Relaxed structures from a DFT study of these cases:
- Mo(CO)6 adsorbed on a full inhibitor layer of 1-octanethiol (bound by OctSH → C8H17S* + ½ H2; 5.9 per nm²) on bare Mo(110)
- the reaction [C8H17S]* + Mo(CO)6 → [C8H17S]Mo(CO)5* + CO at a full inhibitor layer of 1-octanethiol (bound by OctSH → C8H17S* + ½ H2; 5.9 per nm²) on bare Mo(110)
- the reaction Mo(CO)6 → Mo(CO)5* + CO* at a full inhibitor layer of 1-octanethiol (bound by OctSH → C8H17S* + ½ H2; 5.9 per nm²) on bare Mo(110)
- Mo(CO)6 adsorbed on a full inhibitor layer of 1-octanethiol (bound by OctSH → C8H17S* + ½ H2; 5.9 per nm²), less one molecule per cell, on bare Mo(110)
- the reaction [C8H17S]* + Mo(CO)6 → [C8H17S]Mo(CO)5* + CO at a full inhibitor layer of 1-octanethiol (bound by OctSH → C8H17S* + ½ H2; 5.9 per nm²), less one molecule per cell, on bare Mo(110)
- the reaction Mo(CO)6 → Mo(CO)5* + CO* at a full inhibitor layer of 1-octanethiol (bound by OctSH → C8H17S* + ½ H2; 5.9 per nm²), less one molecule per cell, on bare Mo(110)

They can include metastable forms and reference structures, such as a clean host or a free molecule. Learned potentials proposed many of the starting structures, and made any amorphous part.

A slab (C78H153Mo89O6S9), relaxed in r2SCAN+rVV10 with the first 44 atoms held:
335
Lattice="12.9631 0 0 -6.1003 11.8623 0 0 0 37.5" pbc="T T F"
Mo 6.482 0 6
Mo 9.15 0.539 6
Mo 11.819 1.078 6
Mo 1.525 1.618 6
Mo 4.194 2.157 6
Mo 6.863 2.696 6
Mo 9.532 3.235 6
Mo -0.762 3.774 6
Mo 1.906 4.314 6
Mo 4.575 4.853 6
Mo 7.244 5.392 6
Mo -3.05 5.931 6
Mo -0.381 6.47 6
Mo 2.288 7.01 6
Mo 4.957 7.549 6
Mo 7.625 8.088 6
Mo -2.669 8.627 6
Mo 0 9.166 6
Mo 2.669 9.706 6
Mo 5.338 10.245 6
Mo -4.957 10.784 6
Mo -2.288 11.323 6
Mo 0 0 8.223
Mo 2.669 0.539 8.223
Mo 5.338 1.078 8.223
Mo 8.007 1.618 8.223
Mo 10.676 2.157 8.223
Mo 0.381 2.696 8.223
Mo 3.05 3.235 8.223
Mo 5.719 3.774 8.223
Mo 8.388 4.314 8.223
Mo -1.906 4.853 8.223
Mo 0.763 5.392 8.223
Mo 3.431 5.931 8.223
Mo 6.1 6.47 8.223
Mo 8.769 7.01 8.223
Mo -1.525 7.549 8.223
Mo 1.144 8.088 8.223
Mo 3.813 8.627 8.223
Mo 6.482 9.166 8.223
Mo -3.813 9.706 8.223
Mo -1.144 10.245 8.223
Mo 1.525 10.784 8.223
Mo 4.194 11.323 8.223
Mo 11.804 1.091 10.423
Mo 1.539 1.597 10.434
Mo 6.839 2.715 10.422
Mo 9.548 3.221 10.44
Mo 1.882 4.337 10.436
Mo 9.89 5.961 10.441
Mo 4.946 7.572 10.437
Mo 2.654 9.715 10.445
Mo -2.302 11.329 10.429
Mo 0.391 11.843 10.443
Mo 9.159 0.539 10.452
Mo 4.193 2.157 10.452
Mo -0.773 3.777 10.459
Mo 4.584 4.854 10.474
Mo 7.232 5.394 10.467
Mo -0.392 6.469 10.452
Mo 2.283 7.003 10.462
Mo 7.606 8.092 10.459
Mo -2.669 8.615 10.461
Mo 0.013 9.159 10.47
Mo 5.348 10.236 10.451
Mo -4.943 10.78 10.463
Mo 8.004 1.61 12.549
Mo 5.36 1.036 12.561
Mo 0.384 2.658 12.571
Mo 3.024 3.21 12.553
Mo 8.388 4.283 12.571
Mo -1.886 4.823 12.587
Mo 3.424 5.951 12.644
Mo 6.125 6.435 12.625
Mo 1.147 8.087 12.599
Mo 3.851 8.594 12.613
Mo -3.796 9.697 12.593
Mo -1.121 10.217 12.585
Mo 4.228 11.305 12.563
Mo -6.077 11.851 12.572
Mo 2.688 0.544 12.741
Mo 0.798 5.385 12.691
Mo 8.828 6.995 12.672
Mo -1.531 7.534 12.683
Mo 6.49 9.146 12.699
Mo 1.554 10.794 12.725
Mo 10.647 2.119 12.767
Mo 5.672 3.712 12.76
S 9.235 0.728 14.4
S 4.233 2.24 14.379
S -0.968 3.533 14.386
S 6.989 5.032 14.396
S 0.232 9.645 14.488
S -4.755 11.155 14.451
S 5.174 8.302 14.631
S 2.193 5.432 14.712
S -2.776 6.883 14.707
H 2.425 7.723 15.535
H -2.568 9.145 15.603
H 5.385 10.517 15.617
H 0.248 11.684 15.734
H 1.31 1.226 15.828
H 9.081 2.528 15.919
H 4.06 3.899 16.034
H -0.935 5.218 16.009
C 2.119 6.776 15.987
C -2.853 8.181 16.032
C 5.116 9.539 16.024
C 1.221 0.169 16.094
C 9.065 1.451 16.11
C 4.08 2.813 16.139
C -1.038 4.138 16.134
H 7.008 6.662 16.076
C 0.124 10.648 16.062
C 6.912 5.579 16.163
H 1.073 6.859 16.299
H -3.899 8.238 16.349
H 4.07 9.57 16.344
H 8.061 1.175 16.44
H -0.907 10.517 16.402
H -5.903 11.85 16.43
H 3.086 2.494 16.459
H 10.907 3.939 16.477
H 5.897 5.357 16.5
H 0.996 3.671 16.622
H 8.95 5.103 16.629
H 11.116 1.192 16.675
H 6.145 2.542 16.658
H 2.135 10.368 16.746
H -2.855 11.741 16.742
H 4.056 6.34 16.763
H -0.907 7.75 16.812
H 7.067 9.093 16.786
C 10.121 1.03 17.107
C 5.157 2.358 17.098
C 0.007 3.604 17.089
C 7.963 5.021 17.1
C 3.024 6.364 17.135
C 6.029 9.083 17.146
C 1.115 10.243 17.131
C -3.87 11.602 17.135
C -1.946 7.741 17.168
H 5.083 1.28 17.276
H -0.175 2.55 17.322
H 7.783 3.961 17.303
H -3.981 10.532 17.339
H 3.937 11.819 17.309
H 2.777 5.336 17.432
H -2.171 6.697 17.418
H 5.799 8.039 17.39
H 0.997 9.178 17.356
H 0.215 5.483 18.11
H 3.235 8.283 18.104
H 7.2 0.259 18.194
H 2.21 1.6 18.226
H 10.132 2.884 18.204
H 5.17 4.192 18.225
H 8.175 6.869 18.175
H -1.826 9.627 18.216
H 6.152 10.963 18.205
C 2.053 0.534 18.428
C 9.973 1.818 18.408
C 5.012 3.123 18.414
C -0.03 4.444 18.365
C 7.931 5.824 18.401
C 2.949 7.257 18.365
C -2.064 8.58 18.433
C 5.916 9.915 18.417
C 0.935 11.059 18.409
H -1.06 4.469 18.746
H 1.909 7.31 18.714
H -0.108 10.981 18.742
H 1.011 0.447 18.761
H 8.937 1.734 18.759
H 3.974 3.037 18.762
H 6.902 5.837 18.786
H -3.108 8.573 18.775
H 4.873 9.906 18.76
H 1.927 3.957 19.124
H 9.89 5.317 19.142
H 4.013 0.141 19.229
H 11.944 1.407 19.177
H 6.98 2.706 19.187
H 4.874 6.716 19.157
H -0.123 8.083 19.215
H 7.858 9.417 19.197
H 2.895 10.674 19.21
C 10.905 1.374 19.528
C 5.939 2.67 19.533
C 0.888 3.972 19.481
C 8.853 5.321 19.502
C 3.831 6.75 19.499
C 6.814 9.405 19.537
C 1.851 10.625 19.546
C 2.968 0.093 19.563
C -1.167 8.074 19.556
H 8.61 4.28 19.744
H 3.559 5.712 19.732
H 6.578 8.353 19.741
H 10.703 0.326 19.779
H 5.736 1.621 19.779
H 0.645 2.938 19.751
H -1.404 7.023 19.764
H 1.661 9.572 19.784
H -3.325 10.902 19.799
H 1.035 5.893 20.437
H 10.984 3.278 20.526
H 6.017 4.572 20.536
H 9.002 7.214 20.514
H 4.008 8.63 20.531
H 7.998 0.655 20.572
H 3.019 1.985 20.586
H -1.055 9.937 20.625
H 6.932 11.261 20.62
C 0.784 4.86 20.713
C 2.8 0.936 20.82
C 10.764 2.233 20.777
C 5.789 3.527 20.784
C 8.753 6.174 20.761
C 3.741 7.592 20.762
C -1.287 8.886 20.837
C 6.694 10.21 20.823
C 1.689 11.466 20.805
H -0.262 4.887 21.046
H 1.747 0.913 21.131
H 9.715 2.22 21.102
H 4.737 3.52 21.098
H 7.706 6.191 21.094
H 2.695 7.622 21.098
H 0.639 11.435 21.127
H -2.331 8.873 21.174
H 5.648 10.201 21.158
H 2.712 4.4 21.543
H -0.264 1.815 21.621
H 7.713 3.089 21.64
H -2.281 5.708 21.59
H 5.667 7.094 21.58
H 0.655 8.418 21.632
H -4.333 9.725 21.621
H 3.627 11.046 21.636
H 4.724 0.488 21.672
C 11.648 1.797 21.937
C 1.665 4.421 21.872
C 9.632 5.704 21.91
C 4.616 7.088 21.901
C 7.583 9.699 21.948
C 3.672 0.489 21.986
C 6.659 3.084 21.951
C -0.392 8.39 21.964
C 2.578 11.02 21.958
H 4.376 6.038 22.111
H 7.357 8.643 22.141
H 11.431 0.753 22.194
H 6.428 2.043 22.207
H 1.418 3.39 22.153
H 9.396 4.66 22.15
H -0.612 7.335 22.17
H 2.366 9.972 22.2
H -2.664 11.312 22.246
H 1.74 6.362 22.78
H 3.738 2.409 22.941
H -1.296 3.717 22.899
H 6.697 5.005 22.908
H -3.282 7.608 22.899
H 4.676 8.963 22.941
H 8.705 1.061 22.951
H -0.352 10.259 23.019
H -5.315 11.55 23.041
C 1.54 5.33 23.086
C 8.518 0.012 23.208
C 3.52 1.372 23.219
C 11.479 2.673 23.171
C 6.497 3.963 23.184
C 9.483 6.562 23.16
C 4.474 7.912 23.173
C -0.535 9.202 23.244
C 7.442 10.492 23.241
H 0.503 5.317 23.443
H 2.473 1.359 23.543
H 10.432 2.631 23.495
H 5.451 3.934 23.51
H 8.438 6.528 23.491
H 3.429 7.874 23.506
H 1.374 11.829 23.541
H -1.575 9.143 23.589
H 6.398 10.447 23.576
H 3.511 4.906 23.876
H 0.474 2.353 24.041
H 8.449 3.585 24.044
H -1.52 6.173 24.002
H 6.433 7.49 23.993
H 1.44 8.809 24.042
H 4.383 11.506 24.041
H 5.464 0.93 24.066
H -3.559 10.07 24.055
C 2.475 4.947 24.219
C -0.578 2.275 24.326
C 7.398 3.559 24.342
C -2.57 6.141 24.304
C 5.385 7.453 24.302
C 3.335 11.455 24.347
C 4.416 0.952 24.375
C 0.396 8.747 24.359
C -4.608 9.992 24.352
H 12.207 1.243 24.636
H 2.227 3.96 24.623
H 10.179 5.12 24.63
H 5.168 6.425 24.599
H 0.199 7.71 24.643
H 8.158 8.943 24.582
H 7.176 2.544 24.679
H 3.134 10.428 24.66
H -1.945 11.817 24.737
H 2.43 5.669 25.037
H 9.313 0.239 25.22
H 4.338 1.645 25.217
H -0.735 2.918 25.195
H 7.277 4.229 25.195
H -2.682 6.798 25.17
H 5.28 8.086 25.186
H 0.283 9.364 25.253
H -4.736 10.569 25.268
O 1.646 1.063 26.354
O 4.645 4.411 26.608
O 0.074 5.338 26.555
C 1.792 1.961 27.045
C 3.712 4.122 27.202
C 0.805 4.705 27.165
Mo 2.072 3.555 28.304
C 0.46 2.953 29.426
C 3.304 2.397 29.471
C 2.372 5.153 29.563
O -0.435 2.613 30.049
O 3.985 1.749 30.119
O 2.54 6.041 30.261

A slab (C78H153Mo89O6S9), relaxed in r2SCAN+rVV10 with the first 44 atoms held:
335
Lattice="12.9631 0 0 -6.1003 11.8623 0 0 0 37.5" pbc="T T F"
Mo 6.482 0 6
Mo 9.15 0.539 6
Mo 11.819 1.078 6
Mo 1.525 1.618 6
Mo 4.194 2.157 6
Mo 6.863 2.696 6
Mo 9.532 3.235 6
Mo -0.762 3.774 6
Mo 1.906 4.314 6
Mo 4.575 4.853 6
Mo 7.244 5.392 6
Mo -3.05 5.931 6
Mo -0.381 6.47 6
Mo 2.288 7.01 6
Mo 4.957 7.549 6
Mo 7.625 8.088 6
Mo -2.669 8.627 6
Mo 0 9.166 6
Mo 2.669 9.706 6
Mo 5.338 10.245 6
Mo -4.957 10.784 6
Mo -2.288 11.323 6
Mo 0 0 8.223
Mo 2.669 0.539 8.223
Mo 5.338 1.078 8.223
Mo 8.007 1.618 8.223
Mo 10.676 2.157 8.223
Mo 0.381 2.696 8.223
Mo 3.05 3.235 8.223
Mo 5.719 3.774 8.223
Mo 8.388 4.314 8.223
Mo -1.906 4.853 8.223
Mo 0.763 5.392 8.223
Mo 3.431 5.931 8.223
Mo 6.1 6.47 8.223
Mo 8.769 7.01 8.223
Mo -1.525 7.549 8.223
Mo 1.144 8.088 8.223
Mo 3.813 8.627 8.223
Mo 6.482 9.166 8.223
Mo -3.813 9.706 8.223
Mo -1.144 10.245 8.223
Mo 1.525 10.784 8.223
Mo 4.194 11.323 8.223
Mo 11.804 1.091 10.423
Mo 1.539 1.597 10.434
Mo 6.839 2.715 10.422
Mo 9.547 3.221 10.44
Mo 1.883 4.337 10.437
Mo 9.89 5.961 10.441
Mo 4.946 7.572 10.437
Mo 2.654 9.715 10.445
Mo -2.302 11.329 10.429
Mo 0.391 11.844 10.443
Mo 9.16 0.54 10.453
Mo 4.193 2.157 10.452
Mo -0.773 3.777 10.459
Mo 4.584 4.853 10.473
Mo 7.231 5.394 10.467
Mo -0.392 6.469 10.453
Mo 2.283 7.003 10.462
Mo 7.607 8.093 10.458
Mo -2.669 8.615 10.462
Mo 0.012 9.159 10.469
Mo 5.347 10.236 10.451
Mo -4.943 10.781 10.463
Mo 5.359 1.036 12.562
Mo 8.005 1.61 12.551
Mo 0.385 2.658 12.57
Mo 3.025 3.209 12.553
Mo 8.388 4.282 12.57
Mo -1.886 4.824 12.586
Mo 3.424 5.952 12.644
Mo 6.124 6.437 12.621
Mo 1.147 8.087 12.6
Mo 3.85 8.594 12.614
Mo -3.797 9.698 12.593
Mo -1.121 10.218 12.584
Mo 4.227 11.307 12.564
Mo -6.077 11.851 12.573
Mo 2.689 0.544 12.739
Mo 0.798 5.385 12.693
Mo 8.827 6.995 12.674
Mo -1.532 7.534 12.684
Mo 6.49 9.146 12.698
Mo 1.552 10.793 12.723
Mo 10.649 2.121 12.768
Mo 5.672 3.714 12.761
S 9.241 0.739 14.403
S 4.239 2.246 14.38
S -0.962 3.54 14.385
S 6.99 5.039 14.395
S 0.23 9.646 14.488
S -4.752 11.16 14.452
S 5.174 8.313 14.633
S 2.196 5.438 14.712
S -2.778 6.885 14.709
H 2.427 7.731 15.532
H -2.569 9.147 15.605
H 5.388 10.534 15.608
H 0.251 11.687 15.73
H 1.322 1.235 15.826
H 9.088 2.542 15.918
H 4.06 3.901 16.04
H -0.925 5.229 16.004
C 2.123 6.784 15.986
C -2.854 8.183 16.033
C 5.117 9.558 16.02
C 1.228 0.178 16.093
C 9.072 1.466 16.11
C 4.083 2.814 16.14
C -1.029 4.149 16.133
H 7.013 6.667 16.076
C 0.125 10.652 16.06
C 6.91 5.584 16.161
H 1.078 6.866 16.299
H -3.901 8.241 16.35
H 4.072 9.593 16.34
H 0.203 0.003 16.429
H 8.067 1.191 16.441
H -0.906 10.524 16.4
H 3.088 2.493 16.458
H 10.915 3.953 16.476
H 5.892 5.369 16.493
H 1.004 3.68 16.62
H 8.942 5.091 16.634
H 11.123 1.206 16.676
H 6.147 2.536 16.66
H 2.135 10.369 16.743
H -2.849 11.742 16.742
H 4.061 6.35 16.759
H -0.91 7.747 16.813
H 7.068 9.113 16.781
C 10.127 1.045 17.108
C 5.158 2.358 17.101
C 0.015 3.616 17.089
C 7.954 5.02 17.102
C 3.03 6.374 17.133
C 6.031 9.103 17.142
C 1.115 10.248 17.129
C -3.865 11.608 17.135
C -1.949 7.742 17.17
H 5.08 1.28 17.281
H -0.169 2.562 17.324
H 7.763 3.961 17.308
H -3.982 10.539 17.341
H 3.943 11.835 17.311
H 2.784 5.347 17.433
H -2.178 6.699 17.422
H 5.801 8.06 17.388
H 0.995 9.183 17.357
H 0.231 5.496 18.106
H 3.244 8.295 18.097
H 7.208 0.266 18.189
H 2.225 1.607 18.225
H 10.142 2.9 18.204
H 5.184 4.193 18.225
H 8.179 6.869 18.172
H -1.819 9.628 18.216
H 6.158 10.983 18.201
C 2.061 0.542 18.428
C 9.981 1.835 18.408
C 5.017 3.126 18.416
C -0.019 4.459 18.362
C 7.927 5.826 18.401
C 2.958 7.27 18.361
C -2.063 8.583 18.434
C 5.919 9.935 18.413
C 0.939 11.067 18.406
H -1.048 4.489 18.744
H 1.919 7.324 18.712
H -0.104 10.994 18.739
H 1.017 0.463 18.758
H 8.944 1.754 18.759
H 3.978 3.049 18.762
H 6.898 5.848 18.786
H -3.107 8.583 18.775
H 4.877 9.928 18.757
H 1.936 3.965 19.122
H 9.882 5.307 19.143
H 4.886 6.733 19.149
H 4.017 0.135 19.232
H 11.951 1.418 19.177
H 6.98 2.693 19.192
H -0.126 8.071 19.215
H 7.86 9.432 19.19
H 2.897 10.674 19.206
C 10.911 1.389 19.528
C 5.938 2.667 19.536
C 0.898 3.985 19.479
C 8.845 5.32 19.504
C 3.844 6.765 19.493
C 6.817 9.422 19.532
C 1.853 10.631 19.543
C 2.972 0.096 19.564
C -1.169 8.073 19.557
H 0.65 2.951 19.75
H 8.595 4.281 19.749
H 3.574 5.727 19.728
H 6.579 8.371 19.736
H 10.706 0.342 19.78
H 5.726 1.62 19.783
H -1.416 7.025 19.77
H 1.659 9.579 19.783
H -3.331 10.908 19.802
H 1.054 5.905 20.434
H 10.998 3.293 20.525
H 6.029 4.57 20.536
H 9.006 7.216 20.509
H 4.024 8.645 20.527
H 8.013 0.663 20.565
H 3.036 1.99 20.583
H -1.04 9.939 20.62
H 6.944 11.277 20.618
C 0.798 4.874 20.71
C 2.809 0.943 20.82
C 10.774 2.249 20.777
C 5.794 3.527 20.786
C 8.751 6.178 20.759
C 3.755 7.607 20.757
C -1.28 8.891 20.836
C 6.701 10.226 20.82
C 1.697 11.476 20.8
H -0.248 4.907 21.043
H 1.756 0.93 21.129
H 9.725 2.241 21.102
H 4.742 3.527 21.1
H 7.706 6.202 21.095
H 2.709 7.639 21.092
H 0.647 11.452 21.123
H -2.324 8.888 21.175
H 5.655 10.221 21.154
H 2.724 4.404 21.54
H -0.256 1.822 21.62
H 7.715 3.077 21.642
H -2.283 5.702 21.587
H 5.679 7.103 21.575
H 0.659 8.409 21.63
H -4.328 9.728 21.616
H 3.632 11.043 21.631
H 4.729 0.483 21.675
C 11.656 1.809 21.937
C 1.676 4.431 21.869
C 9.63 5.707 21.909
C 4.628 7.099 21.895
C 7.587 9.71 21.944
C 3.676 0.492 21.987
C 6.662 3.081 21.953
C -0.387 8.391 21.963
C 2.583 11.026 21.954
H 4.384 6.051 22.105
H 7.354 8.655 22.138
H 11.434 0.767 22.195
H 6.424 2.042 22.213
H 1.425 3.402 22.152
H 9.387 4.666 22.155
H -0.616 7.34 22.173
H 2.363 9.98 22.199
H -2.668 11.317 22.248
H 1.763 6.373 22.775
H 8.727 1.069 22.942
H 3.754 2.413 22.939
H -1.277 3.73 22.897
H 6.714 5.004 22.905
H -3.269 7.615 22.889
H 4.696 8.974 22.938
H -0.329 10.264 23.012
H -5.295 11.56 23.035
C 1.557 5.342 23.082
C 8.53 0.023 23.201
C 3.528 1.377 23.218
C 11.491 2.687 23.17
C 6.507 3.964 23.184
C 9.489 6.572 23.155
C 4.488 7.923 23.169
C -0.522 9.209 23.241
C 7.453 10.504 23.236
H 0.521 5.335 23.44
H 2.48 1.373 23.541
H 10.444 2.652 23.494
H 5.46 3.944 23.51
H 8.445 6.547 23.488
H 3.443 7.891 23.5
H 1.385 11.85 23.534
H -1.561 9.162 23.586
H 6.409 10.468 23.571
H 3.526 4.905 23.871
H 0.484 2.356 24.041
H 8.455 3.572 24.045
H -1.516 6.168 23.995
H 6.444 7.489 23.99
H 1.45 8.798 24.038
H -3.552 10.063 24.048
H 4.391 11.5 24.036
H 5.468 0.923 24.069
C 2.491 4.955 24.216
C -0.569 2.285 24.325
C 7.404 3.556 24.343
C -2.565 6.149 24.3
C 5.396 7.458 24.298
C -4.601 9.998 24.347
C 3.342 11.461 24.343
C 4.42 0.954 24.377
C 0.405 8.749 24.357
H 12.211 1.253 24.637
H 2.236 3.971 24.623
H 10.174 5.132 24.632
H 5.171 6.431 24.594
H 0.198 7.715 24.645
H 8.153 8.951 24.581
H 7.174 2.544 24.684
H 3.131 10.437 24.659
H -1.949 11.821 24.74
H 2.453 5.68 25.031
H 9.327 0.249 25.213
H 4.345 1.649 25.217
H -0.722 2.929 25.194
H 7.288 4.23 25.195
H -2.668 6.812 25.161
H 5.293 8.091 25.183
H 0.301 9.372 25.248
H -4.721 10.579 25.262
O 1.658 1.075 26.355
O 0.079 5.354 26.531
O 4.646 4.427 26.629
C 1.794 1.977 27.043
C 0.8 4.717 27.148
C 3.71 4.138 27.218
Mo 2.058 3.573 28.303
C 0.434 2.973 29.409
C 3.274 2.416 29.487
C 2.342 5.176 29.56
O -0.47 2.632 30.018
O 3.949 1.774 30.148
O 2.499 6.064 30.259
